Relaxed structures from a DFT study of a free-standing (10-10) film of 5 cation layers cut from wurtzite (P63mc) GaN; bare

They can include metastable forms, forms that only their symmetry keeps from distorting, and reference structures, such as a clean host or a free molecule. Many lattices were held, and may come from another functional. Learned potentials proposed many of the starting structures, and made any amorphous part.

A film (10 Ga and 10 N atoms), relaxed in r2SCAN+rVV10:
20
Lattice="3.1847 0 0 0 5.1883 0 0 0 25.9" pbc="T T F"
N 0.054 1.928 6.996
Ga 0.054 0.132 7.252
Ga 1.646 2.545 7.801
N 1.646 4.495 7.884
N 1.646 1.929 9.733
Ga 1.646 5.176 9.781
Ga 0.054 2.553 10.635
N 0.054 4.513 10.655
N 0.054 1.922 12.491
Ga 0.054 5.158 12.503
Ga 1.646 2.564 13.397
N 1.646 4.517 13.409
N 1.647 1.92 15.245
Ga 1.647 5.149 15.264
Ga 0.055 2.584 16.119
N 0.055 4.526 16.167
N 0.055 1.904 18.016
Ga 0.055 5.143 18.099
Ga 1.647 2.73 18.649
N 1.647 4.526 18.904

A film (10 Ga and 10 N atoms), relaxed in r2SCAN+rVV10:
20
Lattice="3.1847 0 0 0 5.1883 0 0 0 25.9" pbc="T T F"
N 0.005 1.949 6.979
Ga 0.006 0.153 7.232
Ga 1.598 2.566 7.783
N 1.598 4.516 7.867
N 1.599 1.949 9.714
Ga 1.598 0.008 9.764
Ga 0.006 2.571 10.616
N 0.006 4.531 10.637
N 0.009 1.938 12.472
Ga 0.008 5.173 12.488
Ga 1.601 2.582 13.371
N 1.601 4.533 13.392
N 1.603 1.927 15.223
Ga 1.602 5.165 15.256
Ga 0.01 2.612 16.056
N 0.01 4.545 16.127
N 0.012 2.487 18.054
Ga 0.012 4.44 18.162
Ga 1.604 1.65 18.589
N 1.604 5.064 18.921
